Relaxed point defects in Hf4TiN5 (R-3m)

Each is one defect in a periodic cell, named by the atoms that it adds and removes. Nearby atoms may have rearranged, and its site needn't be the most stable one. Unless it was free, the lattice is the bulk crystal's, which may come from another functional.

One interstitial Be atom (BeHf36N45Ti9), relaxed in r2SCAN with the lattice free:
91
Lattice="-4.7616 -8.2441 -0.003 -9.5232 0 0 0 7.3235 -12.9279" pbc="T T T"
Ti -12.683 1.819 -12.918
Ti -9.536 1.819 -12.918
Ti -8.239 4.407 -12.852
Ti -4.456 4.407 -12.852
Ti -1.586 4.589 -12.925
Ti -11.11 -0.581 -12.842
N -6.348 5.488 -11.785
N -12.717 0.007 -11.704
N -9.502 0.007 -11.704
N -6.348 -0.001 -11.704
N -11.11 2.745 -11.69
N -7.933 2.727 -11.704
N -4.763 2.727 -11.704
N -9.537 5.497 -11.692
N -3.159 5.497 -11.692
Hf -6.348 -1.856 -10.458
Hf -7.959 0.922 -10.456
Hf -4.737 0.922 -10.456
Hf -12.681 -1.832 -10.423
Hf -9.538 -1.832 -10.423
Hf -11.11 0.915 -10.405
Hf -9.534 3.642 -10.419
Hf -3.162 3.642 -10.419
Hf -6.348 3.665 -10.4
N -11.11 -0.908 -9.108
N -7.918 -0.92 -9.126
N -4.778 -0.92 -9.126
N -9.516 1.824 -9.079
N -6.348 1.803 -9.149
N -3.179 1.824 -9.079
N -7.962 4.574 -9.133
N -4.733 4.574 -9.133
N -1.586 4.589 -9.086
Hf -11.11 -2.767 -7.825
Hf -7.97 -2.754 -7.779
Hf -4.725 -2.754 -7.779
Hf -9.516 -0.026 -7.787
Hf -6.348 0.027 -7.778
Hf -3.18 -0.026 -7.787
Hf -1.586 2.749 -7.786
Hf -7.901 2.753 -7.788
Hf -4.795 2.753 -7.788
N -6.348 -1.855 -6.541
N -12.677 -1.83 -6.462
N -9.542 -1.83 -6.462
N -11.11 0.914 -6.473
N -7.964 0.916 -6.481
N -4.731 0.916 -6.481
N -9.537 3.643 -6.479
N -3.159 3.643 -6.479
N -11.11 -4.571 -6.442
Hf -12.717 -3.67 -5.177
Hf -9.502 -3.67 -5.177
Hf -6.348 -3.657 -5.161
Hf -11.11 -0.925 -5.153
Hf -7.904 -0.92 -5.173
Hf -4.792 -0.92 -5.173
Hf -6.348 1.797 -5.18
Hf -9.51 1.833 -5.145
Hf -3.186 1.833 -5.145
N -6.348 -5.52 -3.855
N -8.006 -2.778 -3.856
N -4.69 -2.778 -3.856
N -12.684 -5.494 -3.825
N -9.535 -5.494 -3.825
N -11.11 -2.76 -3.829
N -9.535 -0.009 -3.849
N -3.161 -0.009 -3.849
N -6.348 0.067 -3.837
Hf -6.348 -1.844 -2.796
Hf -11.11 -4.584 -2.484
Hf -7.898 -4.591 -2.512
Hf -4.798 -4.591 -2.512
Hf -9.519 -1.805 -2.491
Hf -3.177 -1.805 -2.491
Hf -7.961 0.895 -2.503
Hf -4.735 0.895 -2.503
Hf -1.586 0.917 -2.473
N -11.11 -6.393 -1.257
N -9.546 -3.689 -1.253
N -3.15 -3.689 -1.253
N -7.954 -6.401 -1.219
N -4.742 -6.401 -1.219
N -6.348 -3.486 -1.18
N -7.783 -1.009 -1.179
N -4.913 -1.009 -1.179
N -1.586 -0.937 -1.225
Be -6.348 -1.836 -0.499
Ti -6.348 -5.545 -0.034
Ti -3.122 0.011 -0.034
Ti -0.05 0.011 -0.034
